Relaxed structures from a DFT study of CH adsorbed on Al/Rh-terminated RhAl(110)

They can include metastable forms and reference structures, such as a clean host or a free molecule. Learned potentials proposed many of the starting structures, and made any amorphous part.

A slab (Al32CHRh32), relaxed in rev-vdW-DF2 with the first 32 atoms held:
66
Lattice="10.3569 0 0 -3.4523 9.7646 0 0 0 22.5" pbc="T T F"
Rh 0.863 1.221 6
Al 3.452 1.221 6
Rh 6.042 1.221 6
Al 8.631 1.221 6
Al 0 3.662 6
Rh 2.589 3.662 6
Al 5.178 3.662 6
Rh 7.768 3.662 6
Rh -0.863 6.103 6
Al 1.726 6.103 6
Rh 4.315 6.103 6
Al 6.905 6.103 6
Al -1.726 8.544 6
Rh 0.863 8.544 6
Al 3.452 8.544 6
Rh 6.042 8.544 6
Al 0 0 8.114
Rh 2.589 0 8.114
Al 5.178 0 8.114
Rh 7.768 0 8.114
Rh -0.863 2.441 8.114
Al 1.726 2.441 8.114
Rh 4.315 2.441 8.114
Al 6.905 2.441 8.114
Al -1.726 4.882 8.114
Rh 0.863 4.882 8.114
Al 3.452 4.882 8.114
Rh 6.042 4.882 8.114
Rh -2.589 7.324 8.114
Al 0 7.324 8.114
Rh 2.589 7.324 8.114
Al 5.179 7.324 8.114
Rh 0.863 1.221 10.155
Rh 6.042 1.22 10.182
Rh 7.795 3.642 10.21
Rh 2.592 3.666 10.196
Al 5.189 3.666 10.236
Rh -0.863 6.103 10.182
Al 1.726 6.114 10.236
Rh 4.315 6.103 10.189
Al 6.904 6.091 10.236
Al 3.442 8.54 10.236
Rh 6.039 8.54 10.195
Rh 0.835 8.564 10.211
Al 3.443 1.229 10.262
Al 8.641 1.212 10.263
Al 0.011 3.655 10.263
Al -1.737 8.55 10.262
Rh 4.37 2.458 12.243
Rh 0.862 4.938 12.243
Rh 6.064 4.867 12.246
Rh 2.568 7.339 12.247
Rh 7.77 7.266 12.243
Rh 4.262 9.747 12.243
Rh 2.521 0.048 12.282
Rh -0.793 2.392 12.283
Al 5.132 0.003 12.433
Al 6.953 2.438 12.432
Al -1.707 4.837 12.432
Al 3.483 4.924 12.446
Al 5.149 7.281 12.447
Al -0.018 7.366 12.433
Al 1.866 2.636 12.475
Al 6.767 9.568 12.475
C 0.864 1.22 13.383
H 0.865 1.219 14.484

A slab (Al32CHRh32), relaxed in rev-vdW-DF2 with the first 32 atoms held:
66
Lattice="10.3569 0 0 -3.4523 9.7646 0 0 0 22.5" pbc="T T F"
Rh 0.863 1.221 6
Al 3.452 1.221 6
Rh 6.042 1.221 6
Al 8.631 1.221 6
Al 0 3.662 6
Rh 2.589 3.662 6
Al 5.178 3.662 6
Rh 7.768 3.662 6
Rh -0.863 6.103 6
Al 1.726 6.103 6
Rh 4.315 6.103 6
Al 6.905 6.103 6
Al -1.726 8.544 6
Rh 0.863 8.544 6
Al 3.452 8.544 6
Rh 6.042 8.544 6
Al 0 0 8.114
Rh 2.589 0 8.114
Al 5.178 0 8.114
Rh 7.768 0 8.114
Rh -0.863 2.441 8.114
Al 1.726 2.441 8.114
Rh 4.315 2.441 8.114
Al 6.905 2.441 8.114
Al -1.726 4.882 8.114
Rh 0.863 4.882 8.114
Al 3.452 4.882 8.114
Rh 6.042 4.882 8.114
Rh -2.589 7.324 8.114
Al 0 7.324 8.114
Rh 2.589 7.324 8.114
Al 5.179 7.324 8.114
Rh 0.854 1.229 10.18
Al 3.451 1.222 10.244
Rh 6.05 1.195 10.227
Al 8.632 1.223 10.228
Rh 2.579 3.668 10.181
Al 5.181 3.653 10.233
Rh 7.773 3.656 10.183
Rh -0.856 6.1 10.184
Al 1.725 6.101 10.228
Rh 4.309 6.095 10.19
Al 6.912 6.098 10.241
Al -1.717 8.545 10.233
Rh 0.89 8.545 10.227
Rh 6.048 8.552 10.19
Al -0.001 3.662 10.255
Al 3.461 8.538 10.257
Rh 2.551 0.006 12.235
Rh 4.298 2.475 12.236
Rh 6.067 4.852 12.242
Rh -2.552 7.31 12.242
Rh 9.468 2.399 12.251
Rh 0.894 4.921 12.25
Rh 2.713 7.312 12.34
Rh 4.369 9.652 12.339
Al 6.894 2.411 12.437
Al 1.713 2.451 12.418
Al -1.704 4.867 12.428
Al 5.283 7.25 12.421
Al 0.025 7.343 12.437
Al 3.476 4.883 12.479
Al -3.445 9.742 12.479
Al 5.026 0.108 12.593
C 2.936 8.909 13.62
H 3.189 8.728 14.674

A slab (Al32CHRh32), relaxed in rev-vdW-DF2 with the first 32 atoms held:
66
Lattice="10.3569 0 0 -3.4523 9.7646 0 0 0 22.5" pbc="T T F"
Rh 0.863 1.221 6
Al 3.452 1.221 6
Rh 6.042 1.221 6
Al 8.631 1.221 6
Al 0 3.662 6
Rh 2.589 3.662 6
Al 5.178 3.662 6
Rh 7.768 3.662 6
Rh -0.863 6.103 6
Al 1.726 6.103 6
Rh 4.315 6.103 6
Al 6.905 6.103 6
Al -1.726 8.544 6
Rh 0.863 8.544 6
Al 3.452 8.544 6
Rh 6.042 8.544 6
Al 0 0 8.114
Rh 2.589 0 8.114
Al 5.178 0 8.114
Rh 7.768 0 8.114
Rh -0.863 2.441 8.114
Al 1.726 2.441 8.114
Rh 4.315 2.441 8.114
Al 6.905 2.441 8.114
Al -1.726 4.882 8.114
Rh 0.863 4.882 8.114
Al 3.452 4.882 8.114
Rh 6.042 4.882 8.114
Rh -2.589 7.324 8.114
Al 0 7.324 8.114
Rh 2.589 7.324 8.114
Al 5.179 7.324 8.114
Rh 0.852 1.226 10.181
Al 3.454 1.211 10.233
Rh 6.047 1.215 10.184
Al -0.002 3.66 10.228
Rh 2.584 3.653 10.189
Al 5.186 3.656 10.241
Rh 7.775 3.658 10.183
Rh -0.836 6.103 10.226
Rh 4.321 6.111 10.19
Al 6.914 6.104 10.233
Al -1.728 8.545 10.244
Rh 0.871 8.518 10.226
Al 3.453 8.546 10.229
Rh 6.033 8.552 10.181
Al 8.63 1.221 10.256
Al 1.735 6.097 10.256
Rh 2.572 0.034 12.235
Rh 4.34 2.411 12.242
Rh 6.079 4.869 12.242
Rh 7.731 7.328 12.235
Rh -0.831 2.479 12.251
Rh 0.987 4.87 12.338
Rh 2.642 7.211 12.339
Rh 4.29 9.722 12.251
Al 10.345 0.009 12.418
Al 6.927 2.426 12.428
Al 3.557 4.808 12.42
Al -1.7 4.902 12.436
Al 1.717 9.735 12.436
Al 1.75 2.442 12.479
Al 5.187 7.301 12.478
Al -0.151 7.431 12.594
C 1.211 6.468 13.621
H 1.465 6.291 14.674
